Relaxed structures from a DFT study of OCHNCH(O)CO adsorbed on Cu(111)

They can include metastable forms and reference structures, such as a clean host or a free molecule. Learned potentials proposed many of the starting structures, and made any amorphous part.

A slab (C3Cu64H2NO3), relaxed in rev-vdW-DF2 with the first 32 atoms held:
73
Lattice="10.2041 0 0 -5.102 8.837 0 0 0 22.5" pbc="T T F"
Cu 1.276 0.736 6
Cu 3.826 0.736 6
Cu 6.378 0.736 6
Cu 8.929 0.736 6
Cu 0 2.946 6
Cu 2.551 2.946 6
Cu 5.102 2.946 6
Cu 7.653 2.946 6
Cu -1.276 5.155 6
Cu 1.275 5.155 6
Cu 3.826 5.155 6
Cu 6.378 5.155 6
Cu -2.551 7.364 6
Cu 0 7.364 6
Cu 2.551 7.364 6
Cu 5.102 7.364 6
Cu 0 0 8.083
Cu 2.551 0 8.083
Cu 5.102 0 8.083
Cu 7.653 0 8.083
Cu -1.276 2.209 8.083
Cu 1.275 2.209 8.083
Cu 3.826 2.209 8.083
Cu 6.378 2.209 8.083
Cu -2.551 4.418 8.083
Cu 0 4.418 8.083
Cu 2.551 4.418 8.083
Cu 5.102 4.418 8.083
Cu -3.827 6.628 8.083
Cu -1.276 6.628 8.083
Cu 1.276 6.628 8.083
Cu 3.826 6.628 8.083
Cu 2.516 1.487 10.141
Cu 5.077 1.484 10.14
Cu 7.628 1.506 10.148
Cu 3.787 3.699 10.139
Cu -0.017 5.926 10.141
Cu 2.532 5.903 10.136
Cu -3.858 8.117 10.135
Cu 3.805 8.119 10.135
Cu -0.033 1.509 10.159
Cu -1.303 3.709 10.189
Cu 1.218 3.686 10.167
Cu 6.353 3.703 10.168
Cu -2.579 5.894 10.157
Cu 5.105 5.884 10.187
Cu -1.282 8.101 10.173
Cu 1.24 8.102 10.166
Cu -1.241 5.282 12.142
Cu 1.234 0.745 12.194
Cu 8.895 0.722 12.195
Cu 3.766 0.772 12.194
Cu 6.341 0.758 12.167
Cu 4.999 2.935 12.17
Cu 7.573 2.891 12.215
Cu 2.492 2.958 12.209
Cu 1.293 5.165 12.172
Cu 3.798 5.16 12.212
Cu -2.622 7.412 12.166
Cu 2.553 7.374 12.189
Cu 5.071 7.368 12.211
Cu 6.35 5.144 12.341
Cu 0.017 7.459 12.327
Cu -0.059 2.939 12.37
O 7.219 3.866 13.908
N -1.244 5.385 14.071
C -0.72 3.022 14.302
O -0.126 7.35 14.341
C -1.835 4.189 14.586
C -0.698 6.325 14.819
O -0.287 2.338 15.174
H -1.986 4.206 15.684
H -0.747 6.224 15.919

A slab (C3Cu64H2NO3), relaxed in rev-vdW-DF2 with the first 32 atoms held:
73
Lattice="10.2041 0 0 -5.102 8.837 0 0 0 22.5" pbc="T T F"
Cu 1.276 0.736 6
Cu 3.826 0.736 6
Cu 6.378 0.736 6
Cu 8.929 0.736 6
Cu 0 2.946 6
Cu 2.551 2.946 6
Cu 5.102 2.946 6
Cu 7.653 2.946 6
Cu -1.276 5.155 6
Cu 1.275 5.155 6
Cu 3.826 5.155 6
Cu 6.378 5.155 6
Cu -2.551 7.364 6
Cu 0 7.364 6
Cu 2.551 7.364 6
Cu 5.102 7.364 6
Cu 0 0 8.083
Cu 2.551 0 8.083
Cu 5.102 0 8.083
Cu 7.653 0 8.083
Cu -1.276 2.209 8.083
Cu 1.275 2.209 8.083
Cu 3.826 2.209 8.083
Cu 6.378 2.209 8.083
Cu -2.551 4.418 8.083
Cu 0 4.418 8.083
Cu 2.551 4.418 8.083
Cu 5.102 4.418 8.083
Cu -3.827 6.628 8.083
Cu -1.276 6.628 8.083
Cu 1.276 6.628 8.083
Cu 3.826 6.628 8.083
Cu -0.025 1.489 10.138
Cu 7.617 1.49 10.142
Cu -1.31 3.709 10.142
Cu 1.246 3.694 10.128
Cu 2.52 5.909 10.136
Cu 5.079 5.911 10.144
Cu 3.798 8.125 10.137
Cu 2.545 1.475 10.151
Cu 5.068 1.501 10.169
Cu 3.815 3.687 10.168
Cu 6.329 3.691 10.18
Cu -2.578 5.923 10.156
Cu -0.032 5.922 10.157
Cu -3.837 8.113 10.153
Cu -1.297 8.111 10.201
Cu 1.224 8.11 10.16
Cu 1.222 0.771 12.189
Cu 3.793 0.79 12.211
Cu 6.382 0.76 12.172
Cu 8.9 0.766 12.2
Cu -0.041 2.968 12.197
Cu 2.489 2.981 12.173
Cu 7.635 2.97 12.196
Cu 1.266 5.137 12.173
Cu -1.322 5.159 12.203
Cu 3.791 5.205 12.187
Cu 6.344 5.195 12.186
Cu 2.549 7.388 12.185
Cu 5.047 7.397 12.19
Cu 5.071 3.021 12.33
Cu 0.029 7.317 12.264
Cu -2.634 7.386 12.313
N 4.247 0.653 14.101
O -0.049 7.292 14.192
O 4.914 2.831 14.328
C -2.441 7.612 14.309
C -0.933 8.165 14.69
C 4.648 1.69 14.816
O -3.237 7.284 15.122
H -0.92 8.205 15.8
H 4.775 1.56 15.907

A slab (C3Cu64H2NO3), relaxed in rev-vdW-DF2 with the first 32 atoms held:
73
Lattice="10.2041 0 0 -5.102 8.837 0 0 0 22.5" pbc="T T F"
Cu 1.276 0.736 6
Cu 3.826 0.736 6
Cu 6.378 0.736 6
Cu 8.929 0.736 6
Cu 0 2.946 6
Cu 2.551 2.946 6
Cu 5.102 2.946 6
Cu 7.653 2.946 6
Cu -1.276 5.155 6
Cu 1.275 5.155 6
Cu 3.826 5.155 6
Cu 6.378 5.155 6
Cu -2.551 7.364 6
Cu 0 7.364 6
Cu 2.551 7.364 6
Cu 5.102 7.364 6
Cu 0 0 8.083
Cu 2.551 0 8.083
Cu 5.102 0 8.083
Cu 7.653 0 8.083
Cu -1.276 2.209 8.083
Cu 1.275 2.209 8.083
Cu 3.826 2.209 8.083
Cu 6.378 2.209 8.083
Cu -2.551 4.418 8.083
Cu 0 4.418 8.083
Cu 2.551 4.418 8.083
Cu 5.102 4.418 8.083
Cu -3.827 6.628 8.083
Cu -1.276 6.628 8.083
Cu 1.276 6.628 8.083
Cu 3.826 6.628 8.083
Cu -0.033 1.495 10.142
Cu 2.516 1.484 10.137
Cu 5.073 1.483 10.144
Cu 3.796 3.7 10.136
Cu 5.077 5.911 10.128
Cu -3.854 8.113 10.138
Cu 3.786 8.116 10.142
Cu 7.62 1.51 10.179
Cu -1.318 3.696 10.168
Cu 1.241 3.721 10.16
Cu 6.367 3.689 10.167
Cu -2.556 5.895 10.151
Cu -0.021 5.904 10.201
Cu 2.508 5.903 10.157
Cu -1.292 8.103 10.153
Cu 1.235 8.107 10.157
Cu 1.235 0.746 12.2
Cu 6.325 0.743 12.186
Cu 8.898 0.738 12.196
Cu 3.77 0.766 12.19
Cu -0.02 2.929 12.171
Cu 2.529 2.934 12.185
Cu 5.04 2.95 12.187
Cu -1.341 5.155 12.21
Cu 3.837 5.171 12.173
Cu 6.315 5.189 12.172
Cu -2.608 7.392 12.189
Cu 2.524 7.401 12.203
Cu 5.062 7.387 12.197
Cu 7.57 2.933 12.328
Cu 1.331 5.152 12.264
Cu -0.061 7.423 12.315
N -0.995 4.825 14.098
O 1.312 5.229 14.191
O 7.653 3.162 14.327
C -0.164 7.138 14.309
C 0.113 5.554 14.689
C -1.694 3.961 14.814
O -0.284 7.989 15.125
H 0.083 5.52 15.798
H -1.518 3.918 15.906

A slab (C3Cu64H2NO3), relaxed in rev-vdW-DF2 with the first 32 atoms held:
73
Lattice="10.2041 0 0 -5.102 8.837 0 0 0 22.5" pbc="T T F"
Cu 1.276 0.736 6
Cu 3.826 0.736 6
Cu 6.378 0.736 6
Cu 8.929 0.736 6
Cu 0 2.946 6
Cu 2.551 2.946 6
Cu 5.102 2.946 6
Cu 7.653 2.946 6
Cu -1.276 5.155 6
Cu 1.275 5.155 6
Cu 3.826 5.155 6
Cu 6.378 5.155 6
Cu -2.551 7.364 6
Cu 0 7.364 6
Cu 2.551 7.364 6
Cu 5.102 7.364 6
Cu 0 0 8.083
Cu 2.551 0 8.083
Cu 5.102 0 8.083
Cu 7.653 0 8.083
Cu -1.276 2.209 8.083
Cu 1.275 2.209 8.083
Cu 3.826 2.209 8.083
Cu 6.378 2.209 8.083
Cu -2.551 4.418 8.083
Cu 0 4.418 8.083
Cu 2.551 4.418 8.083
Cu 5.102 4.418 8.083
Cu -3.827 6.628 8.083
Cu -1.276 6.628 8.083
Cu 1.276 6.628 8.083
Cu 3.826 6.628 8.083
Cu 2.516 1.494 10.131
Cu 7.625 1.486 10.143
Cu 6.346 3.701 10.137
Cu -3.858 8.117 10.131
Cu -1.313 8.121 10.127
Cu 1.248 8.119 10.123
Cu 3.797 8.121 10.128
Cu -0.052 1.482 10.153
Cu 5.085 1.484 10.159
Cu -1.302 3.725 10.17
Cu 1.244 3.718 10.152
Cu 3.789 3.721 10.17
Cu -2.559 5.901 10.181
Cu -0.029 5.892 10.181
Cu 2.515 5.911 10.198
Cu 5.048 5.899 10.171
Cu -0.066 7.427 12.139
Cu 1.234 0.757 12.205
Cu 3.778 0.767 12.204
Cu -0.044 2.935 12.168
Cu 2.511 2.931 12.169
Cu 5.069 2.958 12.195
Cu 7.605 2.981 12.179
Cu 6.34 5.176 12.188
Cu -2.599 7.412 12.193
Cu 2.507 7.423 12.184
Cu 5.091 7.397 12.174
Cu 6.326 0.777 12.281
Cu 8.893 0.774 12.284
Cu -1.33 5.186 12.341
Cu 1.233 5.162 12.258
Cu 3.806 5.175 12.331
C 2.531 8.806 13.657
N 1.249 5.247 14.249
O 3.536 5.236 14.396
O -1.037 5.264 14.417
O 2.499 8.722 14.833
C 0.087 5.279 14.947
C 2.416 5.275 14.937
H 2.361 5.337 16.042
H 0.155 5.32 16.053
